Relaxed structures: P-4m2 AlInP2(100) [zincblende (110)] on I-42d ZnSnP2(110)

2 cells of AlInP2(100) on 1 of ZnSnP2(110), with [011] along [1-11]; the film is strained by −0.4% and −0.8% in the plane and +0.6% along its normal. The learned potential PET-MAD placed the film on the substrate, for up to three pairs of terminations. DFT then relaxed up to 6 Å on each side of the interface, with the rest of the substrate held and the rest of the film rigid, and the same atoms of each slab alone.

The interface (10 Al, 10 In, 44 P, 12 Sn and 12 Zn atoms), relaxed in r2SCAN+rVV10:
88
Lattice="6.9057 0 0 -2.3148 6.5062 0 0 0 56" pbc="T T F"
P 5.887 0.788 6.92
P 1.235 3.892 6.856
Zn -0.829 3.083 7.514
Sn 1.399 6.217 7.481
Zn 2.241 3.29 8.952
P 4.525 3.985 9.008
Sn -2.284 6.495 9.067
P 2.356 0.92 9.178
P 1.199 4.122 10.967
Sn 5.744 3.244 11.083
Zn 1.151 6.502 11.093
P 5.72 0.732 11.166
P 2.25 0.742 12.979
Zn 0 0 13.066
Sn 2.296 3.253 13.066
P 4.646 4.138 13.153
P 5.803 0.884 14.97
Sn 3.453 0 15.057
Zn -1.157 3.253 15.057
P 1.093 3.995 15.144
Sn 0 0 17.048
Zn 2.296 3.253 17.048
P 4.546 3.995 16.96
P 2.351 0.884 17.135
Zn 3.453 0 19.038
Sn -1.157 3.253 19.038
P 1.193 4.138 18.951
P 5.703 0.742 19.125
P 2.25 0.742 20.942
Zn 0 0 21.029
Sn 2.296 3.253 21.029
P 4.646 4.138 21.116
P 5.803 0.884 22.933
Sn 3.453 0 23.02
Zn -1.157 3.253 23.02
P 1.093 3.995 23.107
P 4.546 4 24.929
Sn 0.003 0.007 25.005
Zn 2.3 3.245 24.999
P 2.356 0.878 25.105
P 1.199 4.152 26.887
Zn 3.433 0.021 27.045
Sn -1.14 3.248 26.992
P 5.701 0.742 27.072
Sn 2.283 3.213 28.938
Zn 0.012 0.076 28.988
P 2.277 0.725 28.985
P 4.621 4.177 29.062
P 5.68 0.875 30.82
Al 3.462 0.074 30.916
P 1.027 4.171 30.9
Al 5.728 3.223 30.955
In 6.883 0.041 32.869
P 2.408 0.743 32.933
In 2.304 3.264 32.921
P 4.712 4.02 32.938
Al 3.458 0.023 34.93
P 5.658 0.902 34.914
Al -1.157 3.269 34.933
P 1.041 4.159 34.919
In -0.006 0.023 36.932
P 2.412 0.757 36.929
In 2.29 3.276 36.932
P 4.708 4.01 36.929
Al 3.447 0.017 38.94
P 5.644 0.902 38.943
Al -1.163 3.27 38.94
P 1.034 4.155 38.943
In -0.006 0.023 40.954
P 2.412 0.757 40.951
In 2.29 3.276 40.954
P 4.708 4.01 40.951
Al 3.447 0.017 42.963
P 5.644 0.902 42.965
Al -1.163 3.27 42.963
P 1.034 4.155 42.965
In 0.008 0.01 44.941
In 2.303 3.263 44.941
P 2.431 0.737 44.988
P 4.727 3.99 44.988
Al 3.467 0.009 47.039
P 5.669 0.892 46.987
Al -1.143 3.262 47.039
P 1.059 4.145 46.987
In 2.634 3.031 48.563
In -1.976 6.284 48.563
P 2.578 0.636 49.144
P 4.873 3.889 49.144

The strained slab of P-4m2 AlInP2(100) [zincblende (110)] alone (10 Al, 10 In and 20 P atoms), relaxed in r2SCAN+rVV10:
40
Lattice="6.9057 0 0 -2.3148 6.5062 0 0 0 32" pbc="T T F"
P 5.744 0.839 6.755
P 1.134 4.092 6.755
Al -0.85 3.056 7.436
Al 1.445 6.309 7.437
In 6.891 0.036 8.896
In 2.28 3.289 8.897
P 2.395 0.771 9.068
P 4.691 4.024 9.068
P 5.677 0.891 10.993
P 1.066 4.144 10.993
Al 3.47 0.013 11.05
Al -1.141 3.266 11.05
In -0.006 0.023 13.034
P 2.412 0.757 13.031
In 2.29 3.276 13.034
P 4.708 4.01 13.031
Al 3.447 0.017 15.042
P 5.644 0.902 15.044
Al -1.163 3.27 15.042
P 1.034 4.155 15.044
In -0.006 0.023 17.056
P 2.412 0.757 17.053
In 2.29 3.276 17.056
P 4.708 4.01 17.053
Al 3.447 0.017 19.064
P 5.644 0.902 19.067
Al -1.163 3.27 19.064
P 1.034 4.155 19.067
In 0.008 0.01 21.043
In 2.303 3.263 21.043
P 2.431 0.737 21.089
P 4.727 3.99 21.089
Al 3.467 0.009 23.141
P 5.669 0.892 23.089
Al -1.143 3.262 23.141
P 1.059 4.145 23.089
In 2.634 3.031 24.665
In -1.976 6.284 24.665
P 2.578 0.636 25.245
P 4.873 3.889 25.245

The interface (10 Al, 10 In, 44 P, 12 Sn and 12 Zn atoms), relaxed in r2SCAN+rVV10:
88
Lattice="6.9057 0 0 -2.3148 6.5062 0 0 0 56" pbc="T T F"
P 1.235 3.892 6.744
P 5.887 0.788 6.808
Zn -0.829 3.083 7.402
Sn 1.399 6.217 7.368
Zn 2.241 3.29 8.84
P 4.525 3.985 8.895
Sn -2.284 6.495 8.955
P 2.356 0.92 9.065
P 1.199 4.122 10.854
Sn 5.744 3.244 10.971
Zn 1.151 6.502 10.98
P 5.72 0.732 11.054
P 2.25 0.742 12.867
Zn 0 0 12.954
Sn 2.296 3.253 12.954
P 4.646 4.138 13.041
Sn 3.453 0 14.945
P 5.803 0.884 14.857
Zn -1.157 3.253 14.945
P 1.093 3.995 15.032
P 4.546 3.995 16.848
Sn 0 0 16.935
Zn 2.296 3.253 16.935
P 2.351 0.884 17.022
P 1.193 4.138 18.839
Zn 3.453 0 18.926
Sn -1.157 3.253 18.926
P 5.703 0.742 19.013
P 2.25 0.742 20.83
Zn 0 0 20.917
Sn 2.296 3.253 20.917
P 4.646 4.138 21.004
P 5.803 0.884 22.82
Sn 3.453 0 22.907
Zn -1.157 3.253 22.907
P 1.093 3.995 22.994
P 4.532 4.001 24.792
Sn 6.902 0.005 24.904
Zn 2.287 3.252 24.904
P 2.347 0.885 24.976
Sn -1.151 3.236 26.84
P 1.184 4.152 26.809
Zn 3.439 0.018 26.88
P 5.695 0.736 26.989
P 2.255 0.723 28.773
Zn 0.011 0.064 28.918
Sn 2.278 3.199 28.863
P 4.598 4.181 28.863
In 3.457 0.055 30.88
P 5.87 0.708 30.925
In 5.727 3.197 30.928
P 1.215 4.025 31.003
Al 6.88 0.012 32.926
P 2.184 0.877 32.91
P 4.486 4.143 32.917
Al 2.303 3.236 32.966
In 3.437 0.007 34.925
P 5.854 0.731 34.941
In 5.732 3.251 34.931
P 1.239 3.99 34.944
P 2.185 0.879 36.941
Al 2.284 3.247 36.939
P 4.48 4.132 36.941
Al 4.579 6.5 36.939
In 3.441 0 38.953
P 5.859 0.734 38.95
In 5.737 3.253 38.953
P 1.249 3.987 38.95
P 2.185 0.879 40.964
Al 2.284 3.247 40.961
P 4.48 4.132 40.964
Al 4.579 6.5 40.961
In 3.441 0 42.975
P 5.859 0.734 42.973
In 5.737 3.253 42.975
P 1.249 3.987 42.973
P 2.217 0.87 45.016
Al 2.303 3.246 44.955
P 4.512 4.123 45.016
Al -2.307 6.499 44.955
P 5.84 0.751 46.94
P 1.229 4.005 46.94
In 3.431 0.014 47.113
In 5.727 3.267 47.113
Al 2.594 3.041 48.574
Al -2.016 6.294 48.574
P 2.281 0.825 49.256
P 4.577 4.078 49.256

The strained slab of P-4m2 AlInP2(100) [zincblende (110)] alone (10 Al, 10 In and 20 P atoms), relaxed in r2SCAN+rVV10:
40
Lattice="6.9057 0 0 -2.3148 6.5062 0 0 0 32" pbc="T T F"
P 6.014 0.614 6.746
P 1.404 3.867 6.746
In -0.844 3.017 7.315
In 1.451 6.27 7.315
P 2.196 0.873 8.904
Al 2.282 3.248 8.851
P 4.491 4.126 8.904
Al 4.577 6.502 8.851
P 5.872 0.717 10.91
In 5.746 3.242 10.941
P 1.262 3.97 10.909
In 1.135 6.495 10.941
P 2.185 0.879 12.932
Al 2.284 3.247 12.93
P 4.48 4.132 12.932
Al 4.579 6.5 12.93
In 3.441 0 14.944
P 5.859 0.734 14.941
In 5.737 3.253 14.944
P 1.249 3.987 14.941
P 2.185 0.879 16.954
Al 2.284 3.247 16.952
P 4.48 4.132 16.954
Al 4.579 6.5 16.952
In 3.441 0 18.966
P 5.859 0.734 18.963
In 5.737 3.253 18.966
P 1.249 3.987 18.963
Al 2.303 3.246 20.946
Al -2.307 6.499 20.946
P 2.217 0.87 21.006
P 4.512 4.123 21.006
P 5.84 0.751 22.931
P 1.229 4.005 22.931
In 3.431 0.014 23.104
In 5.727 3.267 23.104
Al 2.594 3.041 24.564
Al -2.016 6.294 24.564
P 2.281 0.825 25.247
P 4.577 4.078 25.247
